Co6AlSi (P4/mmm)

This crystal was built from Fe6AlSi (P4/mmm; itself a constructed crystal) by replacing Fe by Co.

Structure relaxed by PBEsol in our DFT code. Also run on that structure: OFR2 (VASP). Relaxed separately: the hybrid HSE06 (our DFT code) and the machine-learned potential PET-OMat-S.

Computing times, on virtual CPUs of a shared AMD EPYC server
Method | k-points | One run
PBEsol (our DFT code) | 11×11×6 | 72 s on 1 CPU
OFR2 (VASP) | 11×11×6 | not given
r2SCAN (our DFT code) | 11×11×6 | 1.7 min on 1 CPU
HSE06 (our DFT code) | 9×9×5 | 47 s on 12 CPUs
HSEsol (our DFT code) | 9×9×5 | 43 s on 12 CPUs
PET-OMat-S | n/a | under 1 s on 1 CPU
PBEsol+DMFT (w2dynamics) | 12×12×8 | not given
One run is the wall time to compute the 8-atom cell from scratch, at fixed geometry with those k-points, plus any analysis of its bands, orbitals and charges, which differs between methods. DMFT's k-points and times are for primitive cells, which can have fewer atoms, and one run covers its bands and all the iterations of its loop.

The cell's proportions changed by 39% as it relaxed. HSE06 tends to make a metal's bands too wide and its moments too large, so a GGA is often nearer to measurement. OFR2 is an orbital-free form of r2SCAN, made for metals, which takes the density's Laplacian in place of the kinetic energy density. The density of states is a broadened average over interpolated bands, and can be 20% or more from the value at the Fermi level itself. Bulk Co6AlSi was computed with parallel spins. At its relaxed geometry under PBEsol, one antiparallel start ends about 55 meV per magnetic atom higher, and no other order was tried.

The crystal is tetragonal, P4/mmm (No. 123), with a = 3.904 Å, c = 5.627 Å. Its sites are Al 1c (1/2, 1/2, 0); Si 1d (1/2, 1/2, 1/2); Co 1a (0, 0, 0), 1b (0, 0, 1/2), 4i (0, 1/2, 0.261).

Formation energy (eV/atom): PBEsol gives −0.250, PET-OMat-S gives −0.232
Spin moment per atom (μB): PBEsol gives 0.95, HSE06 gives 1.39, OFR2 gives 1.03
Volume per atom (Å³): PBEsol gives 10.72, PET-OMat-S gives 11.08
Bulk modulus (GPa): PBEsol gives 214, PET-OMat-S gives 180
Density of states at E_F (states/eV per atom): PBEsol gives 1.26, HSE06 gives 0.30, OFR2 gives 0.95
Shear modulus (GPa): PBEsol gives 71, PET-OMat-S gives 58

It has no band gap in PBEsol, and the states at the Fermi level are mainly Co d. It has none in HSE06 or HSEsol either. Local-orbital LDA in the program CP2K has no result, as it didn't converge within the allowed steps. Dynamical mean-field theory (PBEsol+DMFT in w2dynamics; U = 7.3 eV and J = 0.88 eV on Co d) describes the paramagnet at 600 K. Such results depend on U and J. The paramagnet is a metal whose quasiparticles are damped, so its mass enhancement is rough. It has a mass enhancement of 3.2 and unscreened d moments of up to 1.3 μB.

At 0 K, PBEsol finds no imaginary vibration at the zone centre, though PET-OMat-S finds it unstable, with imaginary vibration in a supercell of 64 atoms (down to 66i cm⁻¹).